Relaxed surfaces of MgZn3Te4 (I-42m)

Miller indices refer to the conventional cell with roughly a = 6.2 Å, c = 12.4 Å. A slab's termination, or an adsorbate's site, needn't be the most stable one. Unless it was free, the lattice is the bulk crystal's, which may come from another functional.

A (110) slab (3 Mg, 12 Te and 9 Zn atoms), relaxed in r2SCAN+rVV10 with the first 8 atoms held:
24
Lattice="7.5578 0 0 -2.5006 7.1322 0 0 0 25.3271" pbc="T T F"
Zn 0 0 11.532
Te -0.074 2.637 11.532
Mg 2.529 3.566 11.532
Te 2.544 6.33 11.532
Te -1.207 6.215 13.639
Zn 3.779 0 13.717
Zn -1.25 3.566 13.717
Te 3.822 2.649 13.795
Te -0.104 2.863 6.995
Te 2.321 6.283 6.995
Mg 7.211 0.246 7.672
Zn 2.162 3.826 7.709
Te 3.839 2.637 9.271
Zn -1.203 3.534 9.279
Zn 1.324 7.098 9.279
Te -1.172 6.19 9.458
Te 0.054 2.725 15.856
Te 2.504 6.18 15.856
Zn 2.579 3.53 15.985
Mg -2.434 7.085 16.009
Zn 3.423 0.23 17.528
Zn 5.972 3.826 17.528
Te 3.724 2.719 18.205
Te -1.251 6.246 18.369

A (102) slab (5 Mg, 20 Te and 15 Zn atoms), relaxed in r2SCAN+rVV10:
40
Lattice="6.1824 0 0 0 17.4621 0 0 0 23.192" pbc="T T F"
Te 1.406 4.473 7.044
Te 1.665 8.736 6.97
Te 1.478 17.313 7.043
Te 1.504 13.041 7.134
Mg 2.729 2.18 7.69
Zn 2.745 6.545 7.785
Zn 2.759 10.904 7.813
Zn 2.747 15.2 7.799
Zn 0.153 4.337 9.348
Mg 0.157 8.713 9.293
Zn 0.154 17.433 9.303
Te 4.821 2.15 9.439
Te 4.722 6.456 9.447
Zn 0.135 13.068 9.375
Te 4.811 15.256 9.357
Te 4.713 10.958 9.484
Zn 3.204 2.156 11.54
Te 1.684 4.342 11.537
Te 1.577 0.045 11.561
Zn 3.199 6.518 11.596
Te 1.577 12.991 11.631
Mg 3.199 15.249 11.596
Te 1.684 8.694 11.655
Zn 3.204 10.88 11.652
Te 4.713 2.078 13.708
Te 4.722 6.58 13.745
Zn 0.153 8.699 13.844
Te 4.821 10.886 13.753
Te 4.811 15.242 13.835
Zn 0.135 17.43 13.817
Mg 0.157 4.323 13.899
Zn 0.154 13.065 13.889
Zn 2.759 2.132 15.379
Zn 2.745 6.491 15.407
Zn 2.747 15.298 15.393
Mg 2.729 10.855 15.502
Te 1.406 8.563 16.148
Te 1.478 13.185 16.149
Te 1.504 17.457 16.058
Te 1.665 4.3 16.222

A (001) slab (3 Mg, 12 Te and 9 Zn atoms), relaxed in r2SCAN+rVV10:
24
Lattice="6.1824 0 0 0 6.1824 0 0 0 32.8156" pbc="T T F"
Te 4.522 1.3 8.589
Zn 0 3.091 8.557
Te 1.66 4.882 8.589
Zn 0 0 10.244
Mg 3.091 3.091 10.219
Te 1.48 1.508 11.834
Te 4.702 4.675 11.834
Zn 3.091 0 13.31
Zn 0 3.091 13.346
Te 4.576 1.596 14.823
Te 1.607 4.586 14.823
Mg 0 0 16.408
Zn 3.091 3.091 16.408
Te 1.607 1.596 17.993
Te 4.576 4.586 17.993
Zn 3.091 0 19.506
Zn 0 3.091 19.47
Te 4.702 1.508 20.981
Te 1.48 4.675 20.981
Zn 0 0 22.572
Mg 3.091 3.091 22.597
Te 1.66 1.3 24.226
Te 4.522 4.882 24.226
Zn 0 3.091 24.259

A (110) slab (5 Mg, 20 Te and 15 Zn atoms), relaxed in r2SCAN+rVV10 with the first 16 atoms held:
40
Lattice="7.5578 0 0 -2.5006 7.1322 0 0 0 34.0702" pbc="T T F"
Te -1.207 6.215 13.639
Zn 3.779 0 13.717
Zn -1.25 3.566 13.717
Te 3.822 2.649 13.795
Mg 0 0 15.903
Te 0.016 2.764 15.903
Zn 2.529 3.566 15.903
Te 2.454 6.203 15.903
Te 3.822 2.649 18.011
Zn 3.779 0 18.089
Zn -1.25 3.566 18.089
Te -1.207 6.215 18.167
Zn 0 0 20.275
Te -0.074 2.637 20.275
Mg 2.529 3.566 20.275
Te 2.544 6.33 20.275
Te -0.124 2.877 6.984
Te 2.302 6.298 6.984
Mg 7.188 0.262 7.67
Zn 2.137 3.844 7.707
Te 3.815 2.654 9.268
Zn -1.23 3.553 9.263
Zn 1.297 7.117 9.263
Te -1.195 6.206 9.455
Te -0.095 2.646 11.512
Mg 2.52 3.572 11.546
Te 2.529 6.346 11.512
Zn 7.55 0.005 11.551
Zn 3.766 0.013 22.428
Zn 6.291 3.574 22.428
Te -1.228 6.23 22.418
Te 3.803 2.663 22.568
Te 0.028 2.744 24.591
Te 2.477 6.198 24.591
Zn 2.549 3.551 24.752
Mg -2.467 7.108 24.781
Zn 3.402 0.245 26.271
Zn 5.952 3.841 26.271
Te 3.707 2.73 26.96
Te -1.266 6.256 27.125

A (102) slab (8 Mg, 32 Te and 24 Zn atoms), relaxed in r2SCAN+rVV10 with the first 18 atoms held:
64
Lattice="6.1824 0 0 0 17.4621 0 0 0 29.7403" pbc="T T F"
Te 1.601 8.693 11.667
Te 4.692 10.885 13.708
Te 4.582 2.076 13.786
Mg 0 4.329 13.779
Te 4.582 6.582 13.771
Zn 0 8.695 13.779
Zn 0 13.06 13.779
Te 4.692 15.235 13.849
Zn 0 17.426 13.779
Te 1.601 17.427 15.891
Zn 3.091 2.14 15.962
Te 1.601 4.315 16.032
Zn 3.091 6.506 15.962
Te 1.49 8.618 15.969
Mg 3.091 10.871 15.962
Te 1.49 13.125 15.954
Zn 3.091 15.237 15.962
Te 4.692 6.507 18.074
Te 1.309 4.468 7.034
Te 1.55 8.727 6.965
Te 1.365 17.321 7.043
Te 1.398 13.046 7.103
Mg 2.629 2.18 7.712
Zn 2.644 6.542 7.79
Zn 2.643 10.902 7.791
Zn 2.63 15.204 7.801
Zn 0.043 4.336 9.327
Mg 0.063 8.713 9.305
Zn 0.014 13.07 9.334
Zn 0.033 17.434 9.294
Te 4.686 15.257 9.375
Te 4.707 2.15 9.488
Te 4.618 6.459 9.464
Te 4.6 10.953 9.46
Te 1.594 4.338 11.506
Te 1.457 0.046 11.557
Zn 3.092 2.142 11.606
Zn 3.091 6.516 11.616
Zn 3.082 10.888 11.628
Te 1.469 12.994 11.581
Mg 3.069 15.255 11.624
Zn 6.173 4.313 18.113
Zn -0.001 8.685 18.124
Zn 0 13.058 18.135
Mg 6.16 17.408 18.116
Te 4.56 2.207 18.159
Te 4.685 10.863 18.234
Te 4.549 15.155 18.184
Te 1.509 4.247 20.28
Te 1.526 8.742 20.277
Te 1.616 13.05 20.253
Zn 3.105 2.131 20.406
Mg 3.154 6.488 20.435
Zn 3.134 10.865 20.413
Zn 3.124 15.229 20.446
Te 1.595 17.406 20.365
Zn 5.734 4.299 21.949
Zn 5.721 17.459 21.939
Zn 5.735 8.658 21.95
Mg 5.72 13.021 22.029
Te 4.489 2.154 22.637
Te 4.4 10.732 22.707
Te 4.456 15.342 22.698
Te 4.641 6.474 22.775
